Relaxed structures: P21/m ZrTe3(001) on P63/mmc NiSb(10-11)

2 cells of ZrTe3(001) on 2 of NiSb(10-11), with [010] along [1-210]; the film is strained by +3.5% and −1.4% in the plane and +0.4% along its normal. The learned potential PET-MAD placed the film on the substrate, for up to three pairs of terminations. DFT then relaxed up to 6 Å on each side of the interface, with the rest of the substrate held and the rest of the film rigid, and the same atoms of each slab alone.

The strained slab of P21/m ZrTe3(001) alone (24 Te and 8 Zr atoms), relaxed in r2SCAN+rVV10:
32
Lattice="3.9148 0 0 0 12.2507 0 0 0 30.24" pbc="T T F"
Te 3.913 1.668 6.705
Te 0.009 5.032 6.666
Te 3.914 7.793 6.705
Te 0.011 11.159 6.667
Zr 1.96 0.276 8.416
Zr 1.96 6.398 8.416
Te 1.963 3.357 9.474
Te 1.964 9.484 9.474
Te 0.006 0.283 10.61
Te 0.005 6.407 10.61
Zr 0.008 3.362 11.671
Zr 0.008 9.488 11.671
Te 1.972 1.951 13.37
Te 1.958 4.717 13.442
Te 1.972 8.077 13.37
Te 1.958 10.842 13.442
Te 0.009 0.353 16.782
Te 0.009 6.478 16.782
Te 0.013 3.109 16.869
Te 0.013 9.235 16.869
Zr 1.968 1.697 18.564
Zr 1.968 7.822 18.564
Te 1.967 4.782 19.628
Te 1.967 10.907 19.628
Te 0.012 1.71 20.757
Te 0.012 7.835 20.757
Zr 0.009 4.794 21.822
Zr 0.009 10.919 21.822
Te 1.973 3.396 23.536
Te 1.973 9.521 23.536
Te 1.961 0.027 23.574
Te 1.961 6.152 23.574

The interface (20 Ni, 20 Sb, 24 Te and 8 Zr atoms), relaxed in r2SCAN+rVV10:
72
Lattice="3.9148 0 0 0 12.2507 0 0 0 46.08" pbc="T T F"
Ni 1.956 3.012 7.057
Ni 3.913 9.138 7.057
Sb 1.956 5.324 7.772
Sb 3.913 11.449 7.772
Ni 1.957 0.762 8.231
Ni 3.914 6.887 8.231
Sb 3.913 2.412 8.346
Sb 1.956 8.538 8.346
Ni 3.91 4.76 9.527
Ni 1.953 10.885 9.527
Sb 1.957 0.933 10.745
Sb 3.914 7.059 10.745
Ni 0 2.634 10.932
Ni 1.957 8.759 10.932
Sb 1.956 4.324 11.143
Sb 3.913 10.449 11.143
Ni 0 0.496 12.341
Ni 1.957 6.621 12.341
Sb 0 2.809 13.517
Sb 1.957 8.934 13.517
Ni 1.957 4.497 13.752
Ni 0 10.622 13.752
Sb 1.957 0.059 13.988
Sb 0 6.184 13.988
Ni 1.95 2.386 15.159
Ni 0.011 8.513 15.16
Sb 1.929 4.684 16.35
Sb 0.039 10.809 16.352
Ni 1.95 0.268 16.549
Ni 0.018 6.395 16.547
Sb 3.907 1.927 16.875
Sb 1.973 8.055 16.876
Ni 3.842 4.265 17.975
Ni 2.044 10.393 17.983
Sb 1.849 0.463 19.121
Sb 0.129 6.584 19.118
Ni 3.803 2.085 19.454
Ni 2.089 8.207 19.457
Sb 1.882 3.791 19.584
Sb 0.09 9.91 19.591
Te 3.289 1.983 22.091
Te 2.646 8.098 22.09
Te 3.026 5.026 22.282
Te 2.928 11.16 22.279
Zr 1.13 3.487 23.86
Zr 0.908 9.614 23.855
Te 1.042 0.445 24.952
Te 0.995 6.57 24.953
Te 2.888 9.63 26.05
Te 3.065 3.503 26.054
Zr 2.976 0.452 27.139
Zr 2.976 6.578 27.139
Te 1.025 1.863 28.839
Te 1.025 7.989 28.839
Te 1.012 5.223 28.91
Te 1.012 11.348 28.91
Te 2.981 0.706 32.338
Te 2.977 3.462 32.251
Te 2.981 6.831 32.338
Te 2.977 9.587 32.251
Zr 1.022 2.118 34.033
Zr 1.022 8.243 34.033
Te 1.02 5.159 35.097
Te 1.02 11.284 35.097
Te 2.98 2.105 36.225
Te 2.98 8.23 36.225
Zr 2.977 5.146 37.29
Zr 2.977 11.271 37.29
Te 1.027 0.419 39.004
Te 1.015 3.788 39.042
Te 1.027 6.544 39.004
Te 1.015 9.913 39.042
